Relaxed point defects in BaPb2S3 (Immm)

Each is one defect in a periodic cell, named by the atoms that it adds and removes. Nearby atoms may have rearranged, and its site needn't be the most stable one. Unless it was free, the lattice is the bulk crystal's, which may come from another functional.

One S vacancy (Ba12Pb24S35), relaxed in r2SCAN+rVV10:
71
Lattice="0 0 -12.2088 -12.8965 0 -24.4175 0 12.9471 -24.4175" pbc="T T T"
Pb -10.737 10.771 -51.887
S -10.715 10.648 -48.838
Pb -10.666 10.714 -45.783
S -8.512 12.798 -45.783
S -10.725 6.508 -42.736
Pb -8.63 8.667 -42.721
S -10.715 10.648 -42.728
S -6.448 10.703 -42.715
Ba -10.736 6.472 -39.678
S -8.602 8.774 -39.678
Pb -6.448 10.831 -39.678
S -10.817 2.272 -36.633
Pb -8.558 4.354 -36.6
S -10.725 6.508 -36.621
Pb -8.63 8.667 -36.636
S -6.448 10.703 -36.642
Pb -11.037 2.279 -33.574
S -8.518 4.236 -33.574
Ba -10.773 6.388 -33.574
Ba -6.448 6.581 -33.574
S -8.769 8.686 -33.574
S -4.127 8.686 -33.574
Pb -2.23 10.714 -33.574
Pb -6.448 10.877 -33.574
S -4.385 12.798 -33.574
S -10.817 2.272 -30.515
Pb -8.558 4.354 -30.549
S -6.448 6.408 -30.522
Pb -4.266 8.667 -30.512
S -2.182 10.648 -30.519
Ba 0 12.879 -30.52
S -8.629 0.009 -27.47
Pb -10.735 2.131 -27.47
Pb -6.448 2.208 -27.47
S -8.579 4.194 -27.47
S -4.318 4.194 -27.47
Ba -6.448 6.495 -27.47
Ba -2.16 6.472 -27.47
S 0 8.741 -27.47
S -4.295 8.774 -27.47
Pb -2.16 10.771 -27.47
Ba -8.606 0.035 -24.393
S -6.448 2.31 -24.421
Pb -4.338 4.354 -24.391
S -6.448 6.408 -24.417
S -2.171 6.508 -24.412
Pb 0 8.561 -24.401
Pb -4.266 8.667 -24.428
S -2.182 10.648 -24.42
Ba 0 12.879 -24.42
Pb -6.448 2.246 -21.365
S -4.379 4.236 -21.365
Ba -2.123 6.388 -21.365
S 0 8.664 -21.365
Ba -8.606 0.035 -18.338
Ba -4.291 0.035 -18.338
S -6.448 2.31 -18.31
S -2.079 2.272 -18.306
Pb 0 4.179 -18.261
Pb -4.338 4.354 -18.34
S -2.171 6.508 -18.318
Pb 0 8.561 -18.33
S -4.268 0.009 -15.261
Pb -2.162 2.131 -15.261
S 0 4.212 -15.261
Pb 0 4.179 -12.261
Ba -4.291 0.035 -12.184
S -2.079 2.272 -12.215
S 0 0.208 -9.157
Pb -1.859 2.279 -9.157
S 0 0.019 -3.052
